Relaxed point defects in Na5Hf4Au3O12 (C2/m)

Each is one defect in a periodic cell, named by the atoms that it adds and removes. Nearby atoms may have rearranged, and its site needn't be the most stable one. Unless it was free, the lattice is the bulk crystal's, which may come from another functional.

Au in place of one O atom (Au10Hf12Na15O35, charge -1), loosely relaxed in r2SCAN:
72
Lattice="0 -9.7798 0 8.4912 -4.8899 0.0372 0.0102 0 11.6475" pbc="T T T"
Na 5.613 -9.781 0.05
O 4.912 -11.602 1.521
O 1.652 -9.782 1.465
O 4.911 -7.964 1.526
O 2.094 -6.7 1.478
O 4.554 -4.893 1.474
O 2.094 -3.083 1.471
O 7.725 -12.838 1.575
O 7.35 -9.786 1.556
O 7.724 -6.732 1.564
Hf 1.029 -8.084 2.533
Hf 1.026 -1.707 2.523
Hf 3.878 -6.516 2.587
Hf 3.876 -3.27 2.583
Hf 6.651 -11.416 2.673
Hf 6.655 -8.153 2.672
Na 3.778 -9.781 3.179
Na 1.055 -4.903 3.204
Na 6.677 -4.889 3.449
O 2.769 -7.799 3.714
O 2.769 -1.983 3.712
O 5.537 -12.754 3.758
O 8.417 -11.647 3.766
O 5.992 -9.783 3.798
O 8.424 -7.931 3.753
O 5.547 -6.813 3.761
O 3.26 -4.891 3.763
Au 0.789 -9.801 4.595
Au 5.667 -9.781 5.843
Au 2.87 -7.862 5.757
Au 0.009 -6.751 5.792
Au 2.914 -4.889 5.805
Au 0.005 -3.025 5.782
Au 2.867 -1.905 5.759
Au 5.532 -12.737 5.864
Au 5.606 -6.831 5.862
Au 7.355 -4.84 6.33
Na 2.023 -9.776 7.753
O 3.004 -7.837 7.812
O 0.117 -6.768 7.843
O 2.532 -4.889 7.829
O 0.119 -3.006 7.841
O 3 -1.935 7.812
O 5.317 -9.78 7.878
O 5.777 -12.754 7.959
O 5.798 -6.81 7.954
O 0.053 -9.779 8.415
Na 7.512 -9.775 8.584
Na 4.713 -4.893 8.62
Hf 7.56 -13.051 9.047
Hf 4.706 -11.411 9.045
Hf 4.712 -8.143 9.043
Hf 1.858 -6.526 8.967
Hf 1.859 -3.252 8.967
Hf 7.564 -6.505 9.051
O 3.98 -9.775 10.135
O 3.616 -6.723 10.086
O 1.161 -4.889 10.054
O 3.614 -3.052 10.089
O 6.454 -11.574 10.159
O 6.455 -7.982 10.164
O 0.766 -7.782 10.169
O 6.671 -4.887 10.153
O 0.768 -1.996 10.171
Na 2.764 -11.271 11.545
Na 2.764 -8.285 11.544
Na 8.424 -11.212 11.639
Na 8.416 -8.354 11.631
Na 5.686 -6.389 11.647
Na 2.844 -4.891 11.593
Na 8.458 -4.887 11.637
Na 5.676 -3.391 11.635

Au in place of one O atom (Au10Hf12Na15O35, charge -3), loosely relaxed in r2SCAN:
72
Lattice="0 -9.7798 0 8.4912 -4.8899 0.0372 0.0102 0 11.6475" pbc="T T T"
Na 0.055 -0.032 0.047
O 4.888 -11.561 1.408
O 4.564 -5.001 1.445
O 1.945 -3.199 1.406
O 7.42 -9.783 1.514
O 2.054 -6.767 1.541
O 7.81 -12.871 1.566
O 4.896 -8.024 1.56
O 7.697 -6.748 1.607
O 1.612 -9.805 1.681
Hf 6.635 -11.465 2.609
Hf 3.902 -3.294 2.554
Hf 1.068 -1.824 2.606
Hf 6.668 -8.223 2.674
Hf 1.023 -8.087 2.685
Hf 3.88 -6.546 2.651
Na 6.688 -4.99 2.861
Na 1.032 -4.941 2.871
Na 3.82 -9.797 3.079
O 5.65 -12.943 3.405
O 2.825 -1.94 3.442
O 3.157 -4.912 3.688
O 8.405 -11.595 3.773
O 6.012 -9.851 3.75
O 8.449 -8.042 3.789
O 2.765 -7.844 3.768
O 5.577 -6.838 3.765
Au 0.402 -9.885 4.855
Au 6.561 -4.165 5.71
Au 2.752 -10.536 5.803
Au 2.857 -4.873 5.788
Au 0.136 -3.119 5.823
Au 8.489 -11.628 5.863
Au 5.707 -9.858 5.874
Au 2.905 -7.823 5.856
Au 5.771 -6.821 5.857
Au 4.49 -2.623 5.873
O 3.092 -7.849 7.917
O 0.2 -6.786 7.893
O 5.908 -6.817 7.934
O 2.571 -4.881 7.883
O 0.227 -3.046 7.881
O 5.502 -9.81 8.004
O 8.343 -4.907 8.072
O 5.857 -12.891 8.216
O 3.003 -1.793 8.21
Na 4.757 -4.95 8.532
Na 1.973 -9.716 8.644
Na 7.634 -9.804 8.764
Hf 1.946 -6.523 9.019
Hf 7.656 -6.499 9.023
Hf 1.989 -3.234 9.039
Hf 7.616 -13.089 9.064
Hf 4.801 -11.466 9.079
Hf 4.815 -8.179 9.062
O 0.956 -7.957 10.15
O 3.724 -6.712 10.141
O 1.204 -4.939 10.139
O 4.05 -9.745 10.208
O 6.55 -7.979 10.171
O 6.896 -4.943 10.243
O 3.732 -3.167 10.236
O 0.856 -1.893 10.174
O 6.629 -11.55 10.252
Na 2.91 -11.309 11.645
Na 2.89 -8.284 11.642
Na 0.042 -6.418 11.612
Na 5.719 -6.441 11.637
Na 2.896 -4.922 11.609
Na 0.019 -3.437 11.609
Na 5.69 -3.432 11.583
Na 5.754 -9.817 11.655

Au in place of one O atom (Au10Hf12Na15O35, charge -2, atomic moments summing to 0.8 μB), loosely relaxed in r2SCAN:
72
Lattice="0 -9.7798 0 8.4912 -4.8899 0.0372 0.0102 0 11.6475" pbc="T T T"
Na 0.05 -0.03 0.049
O 4.879 -11.57 1.441
O 1.963 -3.195 1.423
O 7.404 -9.792 1.531
O 4.556 -4.996 1.466
O 7.804 -12.868 1.581
O 4.896 -8.02 1.575
O 2.06 -6.77 1.559
O 7.698 -6.758 1.612
O 1.609 -9.809 1.704
Hf 6.634 -11.469 2.628
Hf 3.902 -3.291 2.585
Hf 1.067 -1.834 2.608
Hf 6.67 -8.225 2.68
Hf 1.022 -8.085 2.69
Hf 3.883 -6.549 2.661
Na 6.689 -4.99 2.842
Na 1.039 -4.946 2.896
Na 3.808 -9.807 3.066
O 5.654 -12.948 3.45
O 2.807 -1.955 3.501
O 3.18 -4.919 3.729
O 8.399 -11.603 3.794
O 6 -9.851 3.783
O 8.449 -8.048 3.794
O 2.76 -7.844 3.791
O 5.587 -6.835 3.783
Au 0.396 -9.886 4.873
Au 6.559 -4.19 5.739
Au 2.765 -10.517 5.817
Au 2.926 -4.897 5.804
Au 0.14 -3.132 5.818
Au 8.474 -11.618 5.87
Au 5.704 -9.836 5.867
Au 2.873 -7.819 5.856
Au 5.788 -6.832 5.85
Au 4.498 -2.609 5.886
O 3.077 -7.855 7.894
O 0.193 -6.774 7.885
O 5.908 -6.81 7.905
O 2.595 -4.884 7.862
O 0.229 -3.046 7.866
O 5.488 -9.806 7.95
O 8.343 -4.902 8.05
O 5.865 -12.882 8.158
O 3.002 -1.79 8.157
Na 4.764 -4.944 8.572
Na 1.971 -9.72 8.678
Na 7.628 -9.796 8.757
Hf 4.812 -8.175 9.043
Hf 1.942 -6.52 9.007
Hf 7.659 -6.496 9.009
Hf 1.986 -3.23 9.014
Hf 7.617 -13.087 9.053
Hf 4.801 -11.469 9.057
O 6.542 -7.974 10.144
O 0.95 -7.949 10.137
O 3.724 -6.717 10.116
O 1.218 -4.929 10.118
O 6.61 -11.558 10.23
O 4.06 -9.748 10.178
O 6.89 -4.938 10.225
O 3.739 -3.151 10.202
O 0.862 -1.889 10.153
Na 2.914 -11.317 11.641
Na 2.891 -8.276 11.633
Na 0.036 -6.417 11.609
Na 5.718 -6.443 11.634
Na 2.902 -4.913 11.608
Na 0.017 -3.436 11.598
Na 5.684 -3.425 11.588
Na 5.741 -9.825 11.657

Au in place of one O atom (Au10Hf12Na15O35, charge -4, atomic moments summing to 0.6 μB), loosely relaxed in r2SCAN:
72
Lattice="0 -9.7798 0 8.4912 -4.8899 0.0372 0.0102 0 11.6475" pbc="T T T"
Na 2.907 -11.294 0.018
Na 5.739 -9.809 0.033
Na 0.059 -0.036 0.019
O 4.894 -11.571 1.406
O 4.577 -4.998 1.448
O 1.975 -3.205 1.394
O 7.813 -12.858 1.514
O 7.447 -9.787 1.503
O 4.909 -8.016 1.543
O 2.08 -6.751 1.511
O 1.679 -9.803 1.564
O 7.702 -6.76 1.56
Hf 6.639 -11.471 2.604
Hf 1.01 -8.125 2.63
Hf 3.87 -6.557 2.634
Hf 3.894 -3.292 2.556
Hf 1.063 -1.77 2.572
Hf 6.682 -8.225 2.662
Na 6.67 -5.01 2.879
Na 1.034 -4.937 2.873
Na 3.809 -9.8 3.166
O 5.659 -12.951 3.408
O 2.812 -1.937 3.437
O 6.013 -9.852 3.697
O 2.751 -7.849 3.739
O 3.162 -4.918 3.681
O 8.413 -11.619 3.755
O 8.458 -8.015 3.77
O 5.573 -6.861 3.762
Au 0.383 -9.855 4.697
Au 2.889 -7.871 5.845
Au 2.871 -4.876 5.787
Au 6.586 -4.224 5.828
Au 0.166 -3.056 5.813
Au 4.519 -2.608 5.836
Au 8.488 -11.668 5.851
Au 2.64 -10.6 5.873
Au 5.547 -9.837 5.862
Au 5.775 -6.851 5.856
O 3.103 -7.84 7.929
O 0.197 -6.79 7.893
O 5.914 -6.838 7.946
O 2.567 -4.873 7.89
O 0.233 -3.033 7.891
O 5.499 -9.806 8.073
O 8.351 -4.901 8.14
O 5.852 -12.87 8.242
O 3.015 -1.793 8.237
Na 4.763 -4.945 8.438
Na 1.981 -9.708 8.619
Na 7.638 -9.796 8.741
Hf 1.951 -6.521 9.019
Hf 7.653 -6.501 9.043
Hf 7.614 -13.08 9.086
Hf 4.804 -11.453 9.121
Hf 4.814 -8.178 9.092
Hf 1.992 -3.231 9.057
O 1.202 -4.935 10.141
O 4.038 -9.737 10.246
O 6.549 -7.973 10.2
O 0.954 -7.941 10.156
O 3.716 -6.701 10.153
O 0.853 -1.899 10.189
O 6.633 -11.544 10.284
O 6.875 -4.94 10.262
O 3.727 -3.165 10.261
Na 2.886 -8.29 11.65
Na 0.061 -6.393 11.616
Na 2.902 -4.925 11.616
Na 0.033 -3.443 11.618
Na 5.696 -3.443 11.606
Na 5.731 -6.429 11.656

Au in place of one Hf atom (Au10Hf11Na15O36, charge -3), loosely relaxed in r2SCAN:
72
Lattice="0 -9.7798 0 8.4912 -4.8899 0.0372 0.0102 0 11.6475" pbc="T T T"
Na 8.422 -11.342 0.039
Na 2.897 -11.273 0.085
Na 8.454 -4.875 0.101
Na 0.052 -3.392 0.07
Na 2.991 -8.233 0.203
Na 5.624 -6.385 0.16
Na 2.763 -5.007 0.178
O 5.071 -8.257 1.399
O 1.633 -6.768 1.363
O 4.643 -4.588 1.393
O 1.673 -9.794 1.536
O 2.018 -3.047 1.547
O 7.58 -12.893 1.607
O 4.86 -11.512 1.591
O 7.426 -9.848 1.593
O 7.7 -6.729 1.57
Au 3.743 -6.519 2.534
Hf 6.612 -11.416 2.688
Hf 0.971 -8.13 2.661
Hf 6.587 -8.138 2.683
Hf 3.791 -3.292 2.671
Hf 0.955 -1.64 2.719
Na 3.832 -9.683 2.89
Na 1.018 -4.976 2.873
Na 6.517 -4.906 2.869
O 0.14 -9.827 3.732
O 2.737 -1.71 3.746
O 5.538 -12.817 3.808
O 8.351 -11.639 3.832
O 5.959 -9.789 3.83
O 8.472 -8.027 3.778
O 2.497 -8.175 3.929
O 5.83 -6.782 3.915
O 2.994 -4.571 3.948
Au 5.644 -12.908 5.832
Au 5.674 -9.767 5.845
Au 0.012 -6.651 5.821
Au 8.434 -4.91 5.803
Au 0.05 -3.164 5.787
Au 2.839 -1.681 5.791
Au 2.76 -8.084 5.891
Au 5.753 -6.671 5.892
Au 2.798 -4.786 5.904
O 5.775 -12.836 7.892
O 5.396 -9.748 7.894
O 2.974 -7.918 7.94
O 0.148 -6.705 7.881
O 8.229 -4.894 7.878
O 0.141 -3.034 7.868
O 2.945 -1.819 7.87
O 5.767 -6.697 7.956
O 2.581 -4.902 7.95
Na 1.877 -9.764 8.675
Na 7.547 -9.763 8.68
Na 4.709 -4.877 8.753
Hf 7.556 -13.036 8.958
Hf 4.708 -11.398 8.955
Hf 4.726 -8.129 9.033
Hf 1.89 -6.525 9.035
Hf 7.551 -6.52 9.011
Hf 1.894 -3.245 8.992
O 0.795 -7.966 10.049
O 6.491 -11.595 10.054
O 4.021 -9.787 10.11
O 6.512 -7.951 10.097
O 3.651 -6.727 10.142
O 1.163 -4.872 10.121
O 6.85 -4.873 10.104
O 3.654 -3.017 10.066
O 0.822 -1.825 10.078
Na 5.746 -9.841 11.668
Na 5.711 -3.283 11.669

Au in place of one Hf atom (Au10Hf11Na15O36, charge -1), loosely relaxed in r2SCAN:
72
Lattice="0 -9.7798 0 8.4912 -4.8899 0.0372 0.0102 0 11.6475" pbc="T T T"
Na 0.033 -6.412 0.04
Na 0.036 -3.367 0.023
Na 5.648 -3.399 0.029
Na 2.898 -11.271 0.06
Na 5.627 -6.47 0.069
Na 2.788 -4.919 0.131
Na 3.049 -8.25 0.165
O 5.111 -8.313 1.323
O 7.696 -12.855 1.598
O 4.902 -11.633 1.582
O 1.67 -9.752 1.553
O 7.467 -9.844 1.613
O 1.935 -6.651 1.593
O 7.693 -6.703 1.583
O 4.491 -4.895 1.639
O 2.027 -3.015 1.587
Hf 6.582 -8.186 2.592
Hf 6.619 -11.422 2.714
Hf 0.931 -8.156 2.683
Au 3.68 -6.519 2.714
Hf 0.953 -1.629 2.708
Na 3.855 -9.71 2.795
Hf 3.754 -3.237 2.785
Na 6.558 -4.929 2.932
Na 0.956 -4.901 2.994
O 5.465 -6.749 3.722
O 5.57 -12.839 3.815
O 8.371 -11.654 3.845
O 0.238 -9.761 3.783
O 5.953 -9.784 3.791
O 2.729 -7.982 3.774
O 8.363 -7.906 3.809
O 2.747 -1.651 3.757
O 2.899 -4.451 4.029
Au 5.669 -12.921 5.846
Au 5.676 -9.783 5.819
Au 2.843 -7.973 5.819
Au 8.474 -7.989 5.843
Au 0.025 -6.668 5.845
Au 5.597 -6.674 5.772
Au 2.844 -1.654 5.815
Au 8.483 -14.658 5.853
Au 2.733 -4.746 5.966
O 5.781 -6.735 7.841
O 5.785 -12.847 7.892
O 5.391 -9.788 7.857
O 2.944 -7.924 7.883
O 0.143 -6.73 7.895
O 8.232 -4.886 7.891
O 0.143 -3.051 7.861
O 2.938 -1.84 7.875
O 2.568 -4.911 7.98
Na 1.881 -9.776 8.709
Na 7.542 -9.776 8.671
Na 4.714 -4.906 8.705
Hf 7.545 -13.039 8.997
Hf 4.703 -11.421 8.952
Hf 4.72 -8.154 8.963
Hf 1.885 -6.539 9.036
Hf 7.537 -6.532 8.966
Hf 1.883 -3.252 9.004
O 6.49 -7.96 10.038
O 6.47 -11.623 10.083
O 4.017 -9.79 10.076
O 0.794 -7.96 10.101
O 3.661 -6.751 10.112
O 6.82 -4.901 10.104
O 3.646 -3.035 10.095
O 0.799 -1.828 10.072
O 1.162 -4.888 10.153
Na 5.794 -9.896 11.591
Na 0.025 -0.019 11.638

Au in place of one Hf atom (Au10Hf11Na15O36, charge -2, atomic moments summing to 1 μB), loosely relaxed in r2SCAN:
72
Lattice="0 -9.7798 0 8.4912 -4.8899 0.0372 0.0102 0 11.6475" pbc="T T T"
Na 0.018 -6.435 0.045
Na 0.047 -3.377 0.048
Na 5.658 -3.368 0.041
Na 2.904 -11.268 0.072
Na 5.618 -6.431 0.116
Na 8.489 -4.902 0.052
Na 3.049 -8.238 0.2
Na 2.773 -4.951 0.162
O 5.114 -8.297 1.337
O 1.671 -9.768 1.543
O 1.806 -6.709 1.482
O 4.565 -4.742 1.524
O 7.643 -12.873 1.6
O 4.884 -11.571 1.584
O 7.462 -9.848 1.606
O 7.703 -6.712 1.575
O 2.025 -3.021 1.567
Hf 6.585 -8.162 2.622
Hf 6.618 -11.415 2.701
Hf 0.945 -8.143 2.666
Au 3.683 -6.506 2.703
Hf 3.777 -3.256 2.728
Hf 0.958 -1.63 2.717
Na 3.848 -9.682 2.833
Na 0.984 -4.929 2.946
Na 6.541 -4.916 2.899
O 2.747 -1.659 3.749
O 5.559 -12.824 3.811
O 8.362 -11.647 3.84
O 0.195 -9.786 3.762
O 5.96 -9.783 3.805
O 2.618 -8.055 3.844
O 8.41 -7.952 3.798
O 5.601 -6.769 3.783
O 2.928 -4.46 4.007
Au 5.66 -12.914 5.838
Au 5.677 -9.778 5.826
Au 0.018 -6.667 5.836
Au 5.66 -6.681 5.806
Au 8.458 -4.895 5.832
Au 0.015 -3.128 5.798
Au 2.844 -1.656 5.802
Au 2.81 -8.015 5.851
Au 2.757 -4.75 5.945
O 5.779 -12.847 7.891
O 5.392 -9.778 7.87
O 2.953 -7.926 7.909
O 0.143 -6.725 7.891
O 5.777 -6.73 7.877
O 8.226 -4.892 7.885
O 0.141 -3.049 7.863
O 2.937 -1.836 7.872
O 2.569 -4.914 7.97
Na 1.877 -9.774 8.701
Na 7.543 -9.774 8.665
Na 4.712 -4.904 8.711
Hf 7.545 -13.04 8.985
Hf 4.702 -11.417 8.953
Hf 4.722 -8.149 8.989
Hf 1.885 -6.539 9.04
Hf 7.538 -6.532 8.981
Hf 1.885 -3.254 9.001
O 6.472 -11.618 10.073
O 4.018 -9.793 10.088
O 0.79 -7.968 10.083
O 6.497 -7.959 10.06
O 3.658 -6.745 10.123
O 1.162 -4.886 10.145
O 6.827 -4.896 10.102
O 3.645 -3.032 10.083
O 0.804 -1.829 10.073
Na 5.791 -9.883 11.613

One Na vacancy (Au24Hf32Na39O96, charge -1), loosely relaxed in r2SCAN:
191
Lattice="11.3216 -9.7798 0.0496 -11.3216 -9.7798 -0.0496 -0.0102 -9.7798 -11.6475" pbc="T T T"
Na -5.651 -22.952 -11.667
Na -2.832 -21.1 -11.652
Na -5.677 -19.561 -11.669
Na -5.696 -16.196 -11.669
Na -2.846 -14.677 -11.655
Na -0.015 -29.261 -11.645
Na 2.722 -24.538 -11.579
Na 8.49 -21.077 -11.604
Na 8.536 -18.037 -11.599
O -1.206 -24.423 -10.052
O -3.65 -22.617 -10.076
O 2.015 -22.632 -10.066
O -6.479 -21.403 -10.107
O -0.814 -21.413 -10.075
O 4.847 -21.404 -10.051
O -9.661 -19.568 -10.144
O -3.999 -19.572 -10.113
O 1.658 -19.571 -10.087
O 7.32 -19.567 -10.059
O -6.466 -17.735 -10.089
O -0.812 -17.735 -10.078
O 4.849 -17.734 -10.055
O -9.253 -16.531 -10.074
O -3.639 -16.512 -10.092
O 2.015 -16.516 -10.068
O 7.679 -16.515 -10.053
O -6.837 -14.682 -10.114
O -1.17 -14.676 -10.099
O 4.491 -14.681 -10.082
O -3.644 -12.843 -10.088
O 2.015 -12.845 -10.07
O -0.815 -11.621 -10.074
O 10.469 -17.813 -9.958
Hf 3.775 -22.829 -8.95
Hf -4.72 -21.203 -8.984
Hf 0.942 -21.215 -8.967
Hf -10.38 -17.912 -9.04
Hf -4.706 -17.938 -8.989
Hf 0.948 -17.936 -8.961
Hf -7.539 -16.323 -8.967
Hf -1.878 -16.315 -8.975
Hf 3.781 -16.316 -8.957
Hf 9.466 -16.307 -8.968
Hf -1.881 -13.037 -8.974
Hf 3.778 -13.043 -8.958
Hf 0.949 -11.411 -8.966
Hf -1.891 -22.829 -8.949
Hf 6.61 -21.201 -8.939
Hf 6.621 -17.926 -8.937
Na 0.95 -24.461 -8.744
Na -7.543 -19.568 -8.703
Na -1.871 -19.574 -8.674
Na -4.699 -14.677 -8.684
Na 0.956 -14.675 -8.66
Na 3.787 -19.573 -8.648
Na 6.623 -14.685 -8.645
Na -1.868 -9.774 -8.635
O -0.118 -22.623 -7.865
O -2.971 -21.395 -7.87
O 2.704 -21.409 -7.859
O -5.394 -19.564 -7.883
O 0.274 -19.572 -7.862
O -8.614 -17.741 -7.888
O -2.943 -17.734 -7.89
O 2.706 -17.73 -7.86
O -5.758 -16.519 -7.889
O -0.122 -16.519 -7.867
O -8.228 -14.674 -7.891
O -2.551 -14.679 -7.873
O 3.105 -14.68 -7.857
O -5.786 -12.839 -7.895
O -0.124 -12.835 -7.872
O -2.956 -11.628 -7.878
O 2.706 -11.633 -7.864
O 0.301 -9.783 -7.852
O -0.111 -6.715 -7.881
O 5.937 -19.566 -7.834
O 8.36 -17.7 -7.829
O 5.533 -16.517 -7.847
O 8.755 -14.687 -7.804
O 5.531 -12.844 -7.846
Au -8.513 -14.68 -5.859
Au -0.003 -22.701 -5.821
Au -2.844 -21.326 -5.826
Au 2.825 -21.333 -5.815
Au -0.025 -19.567 -5.827
Au -2.831 -17.819 -5.846
Au 2.827 -17.792 -5.812
Au -5.665 -16.443 -5.848
Au -0.01 -16.427 -5.815
Au 5.655 -16.438 -5.798
Au -2.819 -14.68 -5.837
Au 2.837 -14.684 -5.82
Au 8.473 -14.684 -5.777
Au -5.666 -12.918 -5.848
Au -0.009 -12.922 -5.827
Au 5.655 -12.926 -5.799
Au -2.836 -11.553 -5.831
Au 2.833 -11.547 -5.82
Au -5.667 -9.788 -5.848
Au 0.014 -9.787 -5.819
Au 5.655 -9.791 -5.799
Au -2.84 -8.011 -5.835
Au 2.82 -8.039 -5.801
Au 0 -6.647 -5.831
O 0.112 -22.615 -3.775
O -0.312 -19.564 -3.794
O -2.719 -17.742 -3.809
O 2.949 -17.702 -3.768
O -5.574 -16.519 -3.807
O 0.1 -16.496 -3.765
O -8.781 -14.68 -3.823
O -3.105 -14.675 -3.805
O 2.556 -14.688 -3.794
O -5.547 -12.84 -3.801
O 0.107 -12.843 -3.783
O 5.779 -12.844 -3.751
O -8.377 -11.629 -3.818
O -2.715 -11.63 -3.787
O 2.96 -11.616 -3.777
O -5.949 -9.788 -3.813
O -0.285 -9.793 -3.784
O 5.382 -9.785 -3.763
O -2.718 -7.951 -3.787
O 2.932 -7.954 -3.757
O 0.11 -6.74 -3.78
O 5.777 -16.518 -3.749
O 8.206 -14.68 -3.74
O 8.604 -11.634 -3.732
Na 1.856 -19.556 -3.01
Na -6.633 -14.678 -3.011
Na 4.687 -14.685 -2.953
Na -3.799 -9.794 -3
Na 1.861 -9.795 -2.973
Na -0.967 -4.896 -2.987
Na -0.96 -14.682 -2.902
Na 7.531 -9.789 -2.944
Hf -0.953 -17.913 -2.656
Hf -3.794 -16.324 -2.729
Hf -3.786 -13.05 -2.697
Hf 1.88 -13.05 -2.698
Hf -9.452 -13.038 -2.722
Hf -6.621 -11.422 -2.708
Hf -0.953 -11.436 -2.68
Hf 4.709 -11.424 -2.663
Hf -0.959 -8.156 -2.686
Hf 4.696 -8.159 -2.658
Hf -6.633 -8.148 -2.71
Hf -3.792 -6.537 -2.69
Hf 1.867 -6.536 -2.672
Hf 1.844 -16.308 -2.63
Hf 7.533 -13.044 -2.639
Hf 10.362 -11.411 -2.631
O 0.841 -17.814 -1.639
O -2.08 -16.531 -1.622
O -4.495 -14.683 -1.582
O 1.194 -14.644 -1.595
O -2.026 -12.853 -1.581
O -7.689 -12.844 -1.607
O 3.639 -12.838 -1.571
O -10.518 -11.621 -1.622
O -4.858 -11.625 -1.596
O 0.803 -11.634 -1.572
O -7.331 -9.788 -1.587
O -1.669 -9.792 -1.56
O -4.861 -7.955 -1.592
O 0.801 -7.956 -1.569
O 6.455 -7.956 -1.557
O -2.026 -6.737 -1.578
O 3.628 -6.733 -1.554
O -2.026 -3.066 -1.577
O 3.631 -16.516 -1.545
O 6.819 -14.682 -1.515
O 6.468 -11.624 -1.539
O 3.988 -9.793 -1.534
O 9.648 -9.789 -1.503
O 1.159 -4.897 -1.548
Na -2.733 -14.757 -0.067
Na -0.001 -13.31 0
Na 5.64 -13.172 0.02
Na -8.502 -11.297 -0.043
Na 2.821 -11.32 0.005
Na 0 -9.815 0
Na 5.666 -9.781 0.022
Na -8.551 -8.258 -0.05
Na -2.832 -8.28 -0.013
Na 2.831 -8.28 0.014
Na -0.001 -6.414 0
Na 5.684 -6.416 0.022
Na 2.835 -4.897 0.008
Na -0.001 -3.372 0.001
